Relaxed structures: Fe3Ti on amorphous ZrO2

The learned potential PET-MAD made the oxide and the electrode by melting and quenching. DFT then relaxed the atoms toward forces of 0.1 eV/Å.

A periodic stack of oxide and electrode (Fe68O84Ti23Zr42), relaxed in r2SCAN:
217
Lattice="10.5 0 0 0 10.5 0 0 0 24.7982" pbc="T T T"
Zr 3.925 9.614 0.086
Zr 3.102 2.889 0.288
Zr 1.262 6.205 0.326
O 8.28 7.714 0.81
Zr 9.437 9.545 0.77
Zr 6.752 1.242 0.917
Zr 10.117 2.473 0.885
O 0.905 4.279 1.04
O 3.542 0.731 1.193
O 5.119 2.905 1.21
O 0.375 7.919 1.238
O 5.174 8.27 1.179
O 0.235 0.517 1.445
O 7.919 2.929 1.437
O 4.904 5.797 1.703
O 7.62 9.969 1.717
Zr 6.651 4.505 1.766
O 2.773 8.958 2.11
O 2.436 2.602 2.244
O 2.204 6.138 2.229
Zr 7.069 8.03 2.336
Zr 2 0.317 2.533
O 7.611 6.009 2.749
Zr 3.939 7.326 2.724
O 5.95 1.069 2.838
O 10.332 2.822 2.956
Zr 1.342 4.252 3.134
Zr 4.361 2.412 3.2
Zr 0.942 7.671 3.183
O 0.007 5.801 3.462
O 5.858 3.882 3.552
O 8.644 8.249 3.658
O 0.68 9.66 3.689
O 5.606 7.625 3.802
O 8.694 0.775 4.029
O 3.061 0.951 4.098
O 3.199 4.116 4.066
O 2.647 7.498 4.314
Zr 8.845 6.306 4.527
Zr 6.691 0.66 4.695
O 8.487 4.257 4.707
Zr 9.536 2.5 4.826
Zr 9.619 9.67 5.05
O 5.132 9.834 4.974
O 5.091 2.064 5.196
O 0.027 7.63 5.238
O 0.818 3.524 5.311
Zr 6.51 3.988 5.437
O 6.921 6.16 5.654
O 7.551 2.189 5.84
O 7.586 9.594 5.754
Zr 5.799 8.085 5.917
Zr 2.86 3.902 6.03
Zr 3.797 0.418 6.059
O 10.33 0.962 6.184
Zr 1.903 7.666 6.261
O 2.165 9.737 6.388
O 4.817 4.498 6.469
O 2.25 5.671 6.619
O 4.003 7.749 6.625
O 2.587 1.996 6.748
Fe 9.803 7.757 7.21
Ti 7.792 6.297 7.406
Ti 0.311 2.761 7.551
Ti 0.74 10.317 7.616
Ti 7.003 1.797 7.74
Ti 8.043 9.396 7.655
Fe 5.558 10.319 8.243
Ti 5.354 4.372 8.318
Fe 9.927 5.275 8.448
Ti 3.818 8.3 8.485
Ti 3.047 2.064 8.62
Fe 8.089 3.78 8.595
Ti 2.188 5.665 8.555
Fe 9.098 1.329 8.869
Fe 0.884 7.68 8.925
Fe 6.328 8.028 8.87
Fe 6.954 5.767 9.429
Fe 5.32 2.227 9.483
Fe 1.393 3.653 9.541
Fe 9.957 9.655 9.678
Fe 3.93 0.201 9.812
Ti 8.798 7.472 9.772
Fe 1.089 1.125 9.911
Fe 3.692 4.432 10.044
Fe 4.756 6.482 9.962
Fe 2.048 9.379 10.211
Ti 7.032 10.259 10.215
Fe 9.86 3.179 10.33
Fe 7.417 2.503 10.581
Fe 0.29 5.72 10.632
Fe 2.484 6.982 10.742
Fe 3.214 2.381 10.976
Fe 8.396 4.91 10.979
Fe 9.31 0.979 11.149
Ti 4.537 8.631 11.17
Fe 0.372 8.027 11.344
Fe 6.818 7.21 11.45
Ti 5.703 4.356 11.452
Fe 5.327 1.415 11.679
Fe 2.037 4.476 11.767
Fe 8.652 9.215 11.99
Fe 0.64 10.2 11.961
Fe 9.2 6.754 12.223
Ti 3.096 0.284 12.293
Ti 0.893 2.183 12.369
Fe 3.784 5.924 12.374
Fe 7.371 0.863 12.607
Fe 8.633 2.822 12.763
Fe 2.332 8.463 12.834
Fe 6.122 9.359 12.8
Ti 10.219 4.482 12.981
Fe 1.151 6.435 13.102
Ti 3.725 2.916 13.157
Fe 7.441 5.211 13.161
Fe 9.53 0.548 13.489
Fe 5.428 7.126 13.515
Fe 6.368 3.007 13.617
Fe 7.698 7.671 13.707
Fe 5.38 0.89 14.024
Ti 10.306 8.578 13.995
Fe 1.375 0.317 14.254
Fe 2.522 4.84 14.343
Fe 4.151 9.326 14.281
Fe 4.972 4.928 14.369
Fe 9.386 6.156 14.501
Fe 7.652 9.823 14.568
Fe 10.233 2.257 14.917
Ti 3.324 7.139 14.935
Fe 7.797 1.576 15.086
Fe 2.004 2.657 15.142
Fe 8.519 3.874 15.106
Fe 0.416 4.541 15.406
Fe 7.013 5.972 15.384
Fe 3.384 0.71 15.532
Fe 4.419 2.89 15.5
Fe 5.974 8.317 15.638
Fe 0.875 6.87 15.715
Fe 9.797 10.322 15.738
Fe 8.582 7.823 15.906
Fe 1.959 9.194 15.857
Ti 5.706 0.495 16.432
Ti 6.474 3.637 16.41
Fe 5 6.226 16.433
Fe 9.02 5.553 16.741
Fe 1.147 0.899 16.815
Ti 2.866 4.723 16.904
Fe 10.406 8.563 17.122
Fe 7.885 9.65 17.066
Ti 9.077 1.613 17.22
Fe 0.513 3.233 17.299
Fe 2.985 2.289 17.378
O 4.476 5.372 18.083
O 1.973 6.001 18.21
Zr 6.938 7.113 18.226
O 5.719 0.259 18.304
O 6.595 3.632 18.282
O 8.491 5.764 18.662
O 7.516 8.903 18.794
Zr 0.085 6.177 18.908
O 0.321 8.131 18.94
O 8.396 1.914 18.994
O 0.027 3.945 19.096
Zr 3.53 6.966 19.111
O 3.584 2.162 19.21
O 3.001 9.061 19.216
Zr 0.914 10.026 19.251
Zr 8.335 3.848 19.515
Zr 4.146 0.184 19.551
Zr 5.049 3.641 19.621
Zr 7.364 0.279 19.687
Zr 1.706 3 19.811
O 5.519 7.168 19.803
O 9.482 10.233 19.899
O 3.174 4.573 20.091
O 5.908 1.786 20.388
O 1.348 1.181 20.503
O 6.688 4.535 20.573
O 5.654 9.818 20.834
O 10.342 5.961 20.873
O 3.07 6.951 21.095
O 9.069 3.286 21.377
O 0.978 9.087 21.402
O 3.557 0.566 21.485
Zr 5.825 7.996 21.699
O 7.919 8.104 21.745
Zr 9.464 9.502 21.748
O 7.782 0.378 21.801
O 4.689 3.444 21.841
O 1.519 3.552 21.935
Zr 3.131 4.974 22.088
Zr 5.299 1.241 22.34
Zr 10.213 4.821 22.483
O 8.175 5.468 22.505
O 5.01 5.95 22.484
O 10.312 0.704 22.621
Zr 1.848 1.097 22.645
Zr 6.449 4.415 22.61
Zr 2.276 8.122 22.579
Zr 8.718 1.9 22.82
O 4.241 8.683 22.859
O 1.563 6.121 22.983
O 6.748 2.505 23.347
O 3.689 1.82 23.532
Zr 8.305 7.136 23.672
O 6.36 7.645 23.708
O 9.604 8.794 23.707
O 2.166 9.89 23.767
O 9.591 3.36 23.93
O 9.963 6.005 24.204
O 5.648 0.205 24.273
O 3.412 4.754 24.266
O 1.346 2.088 24.438
O 6.532 5.161 24.598
Zr 4.873 6.504 24.572
O 2.959 7.457 24.647
O 8.67 0.939 24.757

A periodic stack of oxide and electrode (Fe68O84Ti23Zr42), relaxed in r2SCAN:
217
Lattice="10.5 0 0 0 10.5 0 0 0 24.7294" pbc="T T T"
Zr 3.687 0.197 0.027
O 8.101 6.875 0.173
Zr 1.766 3.63 0.272
Zr 6.722 5.314 0.519
O 3.099 2.087 0.573
O 0.305 1.965 0.667
Zr 8.94 2.936 0.99
O 3.191 7.132 1.168
O 7.091 2.026 1.263
O 0.035 4.426 1.302
Zr 1.532 8.41 1.31
Zr 8.751 8.528 1.363
O 0.045 6.9 1.725
O 7.391 10.074 1.737
O 3.033 4.414 1.846
O 4.747 0.614 1.94
O 2.382 10.273 1.905
O 10.377 9.565 2.018
O 7.822 4.392 2.084
O 5.581 5.446 2.204
Zr 0.55 0.954 2.423
Zr 3.643 2.445 2.508
O 9.215 1.912 2.86
Zr 3.805 6.197 2.911
O 7.836 7.619 2.859
O 1.675 2.505 2.969
Zr 7.017 1.052 3.101
Zr 0.449 5.481 3.122
O 2.359 8.054 3.343
O 5.479 2.765 3.444
O 4.988 8.01 3.437
Zr 3.863 9.718 3.5
Zr 6.621 4.512 3.745
O 9.538 4.547 4.134
O 2.154 5.594 4.23
O 3.505 1.264 4.309
Zr 6.879 8.487 4.332
O 8.173 10.154 4.267
O 5.702 10.416 4.342
O 10.423 6.981 4.406
O 4.759 5.242 4.535
O 0.325 0.698 4.63
O 7.459 2.401 4.81
Zr 9.651 2.627 4.904
O 7.171 6.012 5.023
Zr 1.796 7.595 5.301
O 3.095 9.461 5.431
Zr 5.203 1.985 5.551
O 1.028 3.024 5.689
Zr 2.072 1.202 5.823
Zr 9.13 6.061 5.811
O 8.369 8.128 5.881
Zr 9.414 9.978 5.881
O 5.781 8.103 6.197
O 0.531 8.862 6.241
O 5.981 3.83 6.38
O 8.925 4.009 6.429
Zr 5.411 6.008 6.368
O 3.286 6.531 6.422
O 3.522 2.824 6.488
O 9.245 1.461 6.603
Zr 2.222 4.523 6.566
O 0.669 6.197 6.679
Ti 4.529 9.546 7.022
Ti 7.564 2.607 7.098
Ti 7.328 8.172 7.628
Fe 5.807 0.96 7.868
Ti 0.113 7.94 7.986
Ti 4.907 3.585 8.146
Fe 3.116 1.555 8.226
Ti 10.348 1.285 8.341
Fe 9.435 3.994 8.262
Ti 3.04 6.976 8.357
Fe 0.893 5.462 8.537
Fe 8.184 6.107 8.643
Fe 2.396 9.522 8.576
Fe 8.892 9.783 8.791
Fe 5.676 5.92 9.185
Fe 4.711 8.317 9.259
Fe 1.258 3.195 9.379
Fe 7.28 3.903 9.392
Fe 6.528 10.005 9.425
Fe 3.175 4.8 9.508
Fe 4.237 0.14 9.834
Fe 7.983 1.445 9.763
Fe 5.642 2.066 9.996
Fe 0.488 9.444 10.027
Fe 6.871 7.743 10.165
Fe 1.964 0.854 10.304
Fe 9.902 5.388 10.29
Fe 9.294 7.668 10.284
Fe 1.244 7.164 10.405
Fe 9.546 3.126 10.568
Fe 3.436 2.708 10.671
Fe 10.19 0.914 10.77
Fe 5.353 4.354 10.945
Fe 3.801 6.714 10.94
Fe 8.414 9.837 11.143
Fe 2.647 8.951 11.195
Fe 1.47 4.977 11.302
Ti 7.768 5.463 11.291
Fe 5.238 8.919 11.562
Fe 7.382 2.866 11.784
Ti 6.445 0.503 11.909
Ti 1.279 2.74 12.105
Fe 5.789 6.531 12.272
Fe 7.895 7.936 12.339
Ti 3.508 0.439 12.373
Ti 10.431 8.871 12.507
Fe 4.964 2.452 12.589
Fe 10.031 6.438 12.613
Fe 1.912 6.963 12.737
Fe 1.171 0.498 12.816
Fe 9.61 4.114 12.794
Ti 3.638 4.807 12.773
Ti 9.229 1.423 12.956
Fe 6.322 4.306 13.322
Fe 4.052 7.88 13.289
Fe 7.989 9.995 13.842
Fe 1.313 4.847 13.9
Fe 7.765 6.071 13.875
Fe 2.835 2.577 13.999
Fe 6.231 8.407 14.006
Fe 2.183 9.043 14.024
Fe 6.726 1.601 14.229
Fe 4.965 0.041 14.288
Fe 8.229 3.366 14.561
Fe 8.933 7.991 14.595
Fe 0.317 2.576 14.72
Fe 0.041 10.168 14.771
Ti 5.25 6.088 14.889
Fe 0.562 7.24 14.886
Fe 5.041 3.118 14.963
Fe 9.712 5.223 15.021
Fe 2.822 6.845 15.104
Fe 2.523 0.561 15.245
Fe 3.274 4.624 15.523
Fe 8.809 1.168 15.642
Fe 7.16 4.98 15.953
Fe 7.079 7.525 16.029
Fe 6.883 10.076 16.046
Ti 4.393 8.79 16.128
Fe 6.979 2.388 16.53
Ti 1.12 4.403 16.527
Fe 2.866 2.576 16.592
Ti 1.518 8.981 16.567
Fe 9.241 9.326 16.642
Fe 0.49 1.141 16.757
Ti 4.896 1.178 16.786
Ti 9.123 6.592 17.091
Ti 8.95 3.745 17.173
Ti 5.206 4.182 17.215
Fe 2.566 0.646 17.791
O 4.553 8.11 17.911
Zr 3.094 6.325 17.998
Ti 8.794 0.951 18.193
O 1.443 5.143 18.261
O 1.678 7.979 18.3
O 8.878 8.114 18.336
O 5.727 2.507 18.37
O 9.168 5.344 18.65
Zr 6.639 8.788 18.581
O 4.409 4.886 18.827
O 8.775 2.791 18.951
Zr 0.055 9.083 19.078
Zr 3.67 2.804 19.262
Zr 3.256 9.127 19.355
Zr 0.201 3.96 19.492
O 7.718 10.329 19.484
O 6.776 7 19.627
O 2.792 0.84 19.747
O 10.157 0.458 19.851
O 3.571 7.094 19.967
O 5.137 9.683 19.98
Zr 6.913 3.027 20.078
O 2.273 3.718 20.434
O 0.287 5.572 20.696
Zr 8.684 6.388 20.655
O 1.542 9.287 20.687
O 5.039 1.976 20.941
Zr 5.2 6.402 20.912
O 9.42 8.463 20.896
O 5.759 4.357 21.092
O 8.358 4.379 21.062
Zr 8.65 0.001 21.324
Zr 1.384 0.878 21.29
O 0.119 2.552 21.305
O 7.82 1.881 21.42
Zr 4.959 0.068 21.802
O 7.122 6.712 22.043
Zr 1.786 5.058 22.087
O 6.871 9.961 22.231
O 2.006 7.146 22.285
O 4.814 8.065 22.28
O 3.919 5.467 22.409
Zr 0.438 8.343 22.436
O 10.444 10.417 22.445
Zr 9.117 3.222 22.54
O 3.048 0.424 22.568
O 9.727 6.643 22.612
Zr 4.684 3.377 22.679
O 2.696 3.346 23.118
O 0.272 4.174 23.364
Zr 6.671 8.066 23.436
O 5.274 1.432 23.544
Zr 3.514 7.1 23.823
O 8.533 1.787 23.912
O 5.72 4.025 24.16
O 8.479 4.417 24.247
O 8.122 9.344 24.238
O 1.867 5.67 24.265
O 2.571 8.989 24.298
O 5.346 9.599 24.368
Zr 10.056 5.972 24.5
O 5.476 6.791 24.487
O 0.111 8.124 24.456
Zr 6.956 0.549 24.584

A periodic stack of oxide and electrode (Fe68O84Ti23Zr42), relaxed in r2SCAN:
217
Lattice="10.5 0 0 0 10.5 0 0 0 24.7749" pbc="T T T"
Zr 3.332 4.282 0.171
O 1.308 8.219 0.245
O 9.279 8.893 0.25
O 0.469 0.809 0.293
O 8.421 0.665 0.458
O 2.943 10.257 0.905
O 5.903 0.484 1.147
O 7.099 6.133 1.092
O 9.986 6.023 1.299
O 2.827 6.113 1.333
O 7.497 3.118 1.599
O 1.589 3.714 1.617
O 4.498 8.205 1.672
Zr 5.118 6.302 1.807
Zr 1.893 1.471 1.854
Zr 2.437 8.463 1.855
O 7.266 8.895 1.909
Zr 9.639 4.047 1.959
Zr 9.651 10.324 1.964
O 3.886 1.795 2.079
O 4.299 4.418 2.266
O 10.203 2.023 2.412
Zr 8.385 7.061 2.404
Zr 5.677 2.652 2.501
O 1.147 10.127 2.706
Zr 5.474 9.788 2.804
O 9.896 8.463 2.886
Zr 2.279 4.972 3.086
O 8.453 5.08 3.181
O 6.243 6.763 3.477
O 2.19 6.982 3.604
O 3.64 9.66 3.635
O 6.157 1.031 3.727
O 0.335 4.327 3.804
O 8.933 0.441 3.868
O 1.892 1.857 3.928
O 5.897 3.671 4.188
Zr 10.355 2.01 4.495
O 8.68 7.162 4.493
O 6.332 9.174 4.559
Zr 10.397 8.575 4.892
Zr 2.538 0.163 4.959
Zr 9.422 5.29 5.033
O 2.848 4.751 5.103
Zr 7.453 0.174 5.245
O 8.833 3.276 5.342
O 0.426 0.165 5.427
Zr 6.662 7.363 5.362
O 1.963 8.706 5.62
O 0.415 6.657 5.708
Zr 2.701 6.756 5.72
Zr 6.669 3.628 5.922
O 8.731 9.111 5.926
O 4.739 7.022 6.023
O 3.679 1.439 6.133
O 7.427 5.525 6.097
O 0.852 2.58 6.22
O 6.901 1.692 6.418
Zr 2.756 3.403 6.737
O 4.969 3.578 7.125
Fe 9.991 3.662 7.251
Ti 0.499 0.793 7.373
Ti 5.24 1.389 7.537
Fe 2.381 8.834 7.645
Fe 2.843 0.643 7.695
Ti 0.174 6.447 7.693
Ti 8.654 8.88 7.81
Ti 4.711 7.663 7.908
Ti 7.892 5.752 8.04
Fe 7.982 1.057 8.143
Fe 6.322 9.572 8.223
Fe 1.283 4.542 8.638
Fe 2.637 6.452 8.725
Fe 0.606 8.515 8.991
Ti 5.329 3.946 9.097
Fe 1.62 2.276 9.171
Fe 9.851 2.564 9.25
Fe 7.675 3.337 9.188
Fe 4.207 9.875 9.15
Fe 6.736 7.454 9.422
Fe 9.835 10.44 9.442
Fe 3.839 1.759 9.592
Fe 9.574 4.971 9.639
Fe 6.066 1.064 9.918
Fe 1.877 10.481 9.902
Fe 9.015 7.381 9.958
Fe 3.226 4.031 10.162
Fe 4.775 6.346 10.233
Fe 7.762 9.654 10.213
Fe 0.791 6.507 10.413
Fe 7.278 5.296 10.602
Fe 8.326 1.427 10.712
Ti 2.754 8.303 10.702
Fe 0.958 3.807 10.969
Fe 0.163 1.395 11.149
Ti 5.601 8.843 11.265
Fe 10.472 8.821 11.336
Fe 2.372 1.886 11.533
Fe 6.795 3.05 11.501
Fe 2.756 5.817 11.512
Fe 3.961 0.125 11.574
Fe 9.163 3.609 11.638
Fe 4.636 2.381 11.736
Fe 5.081 4.819 12.067
Fe 6.644 0.635 12.215
Ti 9.401 6.289 12.244
Fe 6.657 6.755 12.33
Fe 8.031 8.599 12.311
Fe 9.279 0.1 12.53
Fe 4.303 7.077 12.755
Fe 1.548 7.491 12.841
Ti 1.46 10.252 12.776
Fe 2.908 3.736 12.886
Fe 0.896 5.031 12.867
Fe 7.429 4.673 13.125
Fe 0.537 2.367 13.258
Fe 3.558 9.141 13.377
Ti 8.388 2.159 13.661
Fe 5.106 0.356 14.041
Ti 5.547 3.047 13.971
Ti 9.787 8.68 14.043
Fe 2.911 1.586 14.06
Fe 9.608 4.321 14.18
Fe 2.944 5.741 14.171
Fe 5.985 8.21 14.162
Fe 7.453 10.093 14.153
Fe 5.574 5.771 14.69
Fe 8.329 6.421 14.668
Fe 0.492 6.325 14.794
Fe 1.439 8.56 15.004
Fe 1.255 3.628 15.071
Fe 0.612 0.505 15.242
Fe 3.548 3.541 15.337
Fe 7.659 4.074 15.473
Ti 3.581 7.811 15.483
Fe 6.956 1.602 15.599
Fe 3.289 10.299 15.603
Fe 7.618 8.225 15.949
Fe 8.773 0.042 16.041
Fe 9.876 2.367 16.171
Ti 4.591 1.734 16.425
Ti 6.061 9.896 16.416
Fe 5.53 4.288 16.57
Ti 2.726 5.213 16.571
Ti 10.08 5.005 16.716
Ti 9.872 8.056 16.695
Fe 7.736 5.985 17.034
Fe 1.58 9.588 17.032
Ti 1.856 1.99 17.242
Ti 5.369 6.809 17.284
Ti 7.756 2.825 17.503
O 1.108 5.711 17.906
O 4.066 5.341 18.099
O 4.016 1.642 18.308
O 5.897 9.863 18.319
Zr 9.955 0.227 18.512
Zr 3.825 10.021 18.461
O 1.599 0.308 18.642
O 6.412 3.741 18.568
Zr 2.655 6.965 18.613
O 9.623 8.605 18.589
O 9.005 4.861 18.689
Zr 7.45 8.622 18.942
O 1.736 2.928 19.036
Zr 4.392 3.517 19.107
O 6.418 6.581 19.051
O 4.313 8.017 19.085
Zr 10.201 6.678 19.265
Zr 10.319 3.421 19.631
O 8.293 10.385 19.788
O 1.33 7.885 19.994
O 10.323 1.435 20.215
Zr 7.362 4.939 20.15
O 8.536 6.987 20.345
O 3.275 5.93 20.481
O 3.374 10.291 20.542
O 0.439 5.157 20.555
Zr 2.017 1.385 20.67
O 8.399 3.225 20.681
O 6.055 1.375 20.839
O 3.522 2.815 20.792
O 5.513 4.324 20.755
Zr 5.035 6.992 20.796
O 6.41 8.718 20.908
Zr 8.08 1.238 21.308
Zr 2.107 4.889 21.84
O 6.686 6.234 21.808
Zr 1.923 8.542 21.763
Zr 5.096 10.177 21.817
O 1.156 2.947 21.87
O 3.974 8.267 21.944
Zr 8.26 7.849 22.184
O 1.274 10.475 22.237
Zr 5.198 2.894 22.327
O 10.353 8.295 22.577
O 8.26 9.881 22.623
O 3.994 1.235 22.673
O 1.791 6.734 22.673
O 3.727 4.262 22.913
O 9.447 1.638 22.96
O 6.714 1.322 23.131
O 6.975 3.911 23.154
O 8.944 6.256 23.367
Zr 10.111 10.146 23.596
O 6.928 7.861 23.733
Zr 0.604 2.678 23.813
O 5.211 9.783 23.782
O 1.304 4.689 23.894
Zr 6.846 5.793 23.897
Zr 0.283 6.692 24.213
Zr 7.744 2.469 24.471
O 2.496 2.287 24.597
O 4.954 5.683 24.622
Zr 4.243 0.923 24.718
O 5.097 2.867 24.731
O 9.509 3.539 24.741
Zr 7.094 9.652 24.724

A periodic stack of oxide and electrode (Fe68O84Ti23Zr42), relaxed in r2SCAN:
217
Lattice="10.5 0 0 0 10.5 0 0 0 24.2535" pbc="T T T"
Zr 0.376 7.368 0.039
O 5.798 3.999 0.128
O 8.461 3.106 0.176
Zr 7.652 5.397 0.176
Zr 7.149 8.78 0.159
O 7.989 0.132 0.254
Zr 6.602 1.861 0.256
Zr 3.794 10.114 0.405
Zr 4.069 5.354 0.499
O 2.275 6.261 0.823
O 10.318 1.389 0.95
O 2.483 1.023 1.217
O 0.315 3.865 1.31
O 8.079 7.298 1.253
O 10.333 9.147 1.362
O 4.97 1.19 1.523
O 3.138 3.938 1.56
O 5.449 9.06 1.608
O 0.031 6.608 1.936
O 7.806 4.621 2.04
O 5.059 6.242 2.004
O 2.788 9.099 1.964
O 7.325 1.788 2.231
Zr 9.065 2.86 2.163
Zr 0.986 0.086 2.339
Zr 1.431 5.187 2.385
Zr 3.543 2.221 2.684
Zr 6.25 0.083 2.97
Zr 9.224 7.829 3.003
Zr 4.039 7.94 3.03
O 8.024 9.564 2.957
Zr 6.31 5.079 3.284
O 9.977 1.363 3.403
O 5.129 3.462 3.396
O 2.713 6.421 3.54
O 2.01 1.329 3.748
O 9.941 3.991 3.719
O 7.739 6.507 3.914
O 0.189 9.29 3.9
O 2.163 3.958 4.026
O 4.673 0.983 4.078
O 5.485 8.958 4.244
O 10.32 6.673 4.588
O 2.908 8.809 4.642
Zr 0.668 2.634 4.661
O 7.33 3.91 4.743
O 5.131 6.237 4.664
O 7.174 0.863 4.785
Zr 9.004 10.472 4.781
Zr 5.918 2.456 5.179
Zr 3.399 5.261 5.157
O 8.482 8.512 5.189
Zr 8.987 5.223 5.266
Zr 1.116 8.15 5.444
Zr 6.675 7.608 5.456
O 4.156 3.477 5.696
O 10.165 1.359 5.924
Zr 4.14 9.898 5.865
O 0.016 4.033 6.199
O 2.163 6.447 6.272
O 7.365 5.923 6.46
O 4.863 1.213 6.575
O 5.025 8.144 6.683
Fe 0.224 10.312 7.028
Fe 9.039 8.633 7.09
Ti 3.669 2.733 7.375
Ti 10.094 2.558 7.523
Ti 0.789 5.495 7.491
Fe 8.012 0.181 7.582
Ti 3.398 7.435 7.734
Fe 8.594 6.376 7.943
Fe 2.302 9.633 7.944
Fe 6.101 5.697 8.022
Fe 1.641 1.37 8.197
Ti 6.27 8.58 8.298
Ti 5.587 1.013 8.35
Fe 0.441 8.083 8.483
Fe 7.952 2.335 8.632
Fe 5.703 3.45 8.678
Fe 3.806 5.075 8.782
Fe 1.944 3.542 8.981
Ti 9.958 0.134 9.339
Fe 4.183 9.486 9.449
Fe 7.893 4.483 9.47
Fe 3.436 1.231 9.563
Fe 10.191 3.916 9.557
Fe 8.526 8.613 9.565
Fe 1.639 5.737 9.677
Fe 7.401 0.291 9.816
Fe 4.85 7.187 9.818
Ti 9.822 6.333 10.097
Fe 7.226 6.716 10.083
Fe 2.331 7.83 10.2
Fe 1.801 10.093 10.264
Fe 5.672 4.962 10.457
Ti 1.115 2.001 10.732
Fe 6.637 2.585 10.795
Fe 9.022 2.232 10.863
Fe 5.313 0.466 10.955
Fe 10.451 8.634 10.96
Fe 6.459 8.807 11.004
Ti 3.965 3.109 11.075
Fe 3.505 5.875 11.249
Fe 1.635 4.155 11.508
Fe 4.019 8.684 11.753
Fe 9.89 4.369 11.882
Ti 8.127 0.023 12.041
Fe 8.54 7.405 12.038
Fe 0.198 0.245 12.11
Ti 7.702 4.879 12.11
Ti 3.192 0.527 12.316
Ti 5.663 6.795 12.346
Ti 0.917 6.572 12.442
Fe 1.747 8.956 12.5
Fe 5.603 1.875 12.833
Fe 5.467 4.31 12.768
Fe 5.571 9.842 13.129
Fe 10.19 2.247 13.176
Fe 7.819 2.506 13.162
Fe 3.031 4.735 13.269
Fe 3.138 7.172 13.415
Fe 9.944 8.845 13.393
Fe 2.086 2.366 13.457
Fe 0.679 4.273 13.866
Ti 7.511 8.464 14.043
Fe 9.717 6.491 14.26
Fe 1.216 0.133 14.396
Fe 4.202 3.009 14.42
Fe 6.977 6.065 14.36
Fe 3.302 9.423 14.355
Fe 8.875 4.177 14.477
Fe 5.088 7.909 14.488
Ti 9.205 0.455 14.642
Fe 6.906 0.706 14.63
Fe 4.432 0.831 14.65
Fe 1.214 8.189 14.743
Fe 6.492 3.757 14.885
Fe 1.745 5.984 15.007
Ti 4.469 5.61 15.149
Fe 0.382 2.163 15.6
Fe 2.374 3.707 15.574
Fe 8.354 2.434 15.988
Fe 5.463 9.771 16.028
Ti 2.739 1.323 16.119
Fe 0.035 4.473 16.169
Ti 8.336 6.205 16.246
Fe 7.902 9.173 16.183
Ti 3.028 7.855 16.265
Ti 10.329 9.174 16.355
Fe 6.141 7.543 16.493
Ti 5.703 1.88 16.556
Fe 4.484 3.837 16.844
Fe 0.288 6.717 16.789
Fe 2.436 5.371 17.159
O 10.493 2.966 17.626
O 7.394 2.179 17.703
O 5.485 0.315 17.87
O 7.462 5.781 17.93
O 2.743 1.057 18.057
O 0.32 9.741 18.113
O 2.985 8.389 18.168
Zr 7.584 0.174 18.281
O 5.466 8.036 18.38
Zr 0.603 1.237 18.531
Zr 6.836 3.951 18.522
O 4.852 4.587 18.571
O 10.247 6.67 18.656
Zr 0.18 4.642 18.854
Zr 4.086 6.575 18.876
Zr 3.406 2.97 19.043
O 2.301 4.887 19.082
Zr 7.226 7.334 19.131
Zr 1.084 8.191 19.112
Zr 3.96 10.026 19.057
O 9.244 1.127 19.348
O 8.249 9.022 19.346
O 8.739 4.083 19.699
O 1.518 2.423 19.995
O 2.125 9.877 20.135
O 6.848 0.511 20.29
O 4.084 1.292 20.319
O 6.403 3.208 20.334
O 5.668 6.413 20.334
O 2.84 7.13 20.485
O 4.633 9.153 20.821
Zr 8.253 2.05 20.894
O 0.416 5.248 20.852
O 8.25 6.956 20.888
O 3.655 3.78 20.968
O 0.237 8.481 20.984
Zr 8.81 8.968 21.325
Zr 2.28 5.339 21.528
Zr 9.023 5.231 21.554
Zr 5.433 0.404 21.778
Zr 2.569 1.971 21.912
Zr 2.301 8.799 21.935
O 9.081 0.356 21.983
O 9.483 3.207 22.016
Zr 5.479 3.802 22.095
Zr 5.302 7.441 22.105
O 6.799 8.903 22.242
O 7.233 4.857 22.419
O 6.85 1.987 22.469
O 3.234 0.113 22.624
O 4.241 5.547 22.665
O 1.565 6.856 22.703
O 0.854 1.364 22.86
O 4.434 2.234 22.868
O 1.834 3.777 22.869
O 3.896 8.274 23.303
O 9.177 8.467 23.35
O 9.56 5.673 23.544
O 1.221 9.235 23.608
Zr 0.09 3.051 23.714
O 6.28 6.881 23.805
Zr 9.992 10.439 23.803
O 5.643 10.498 23.768
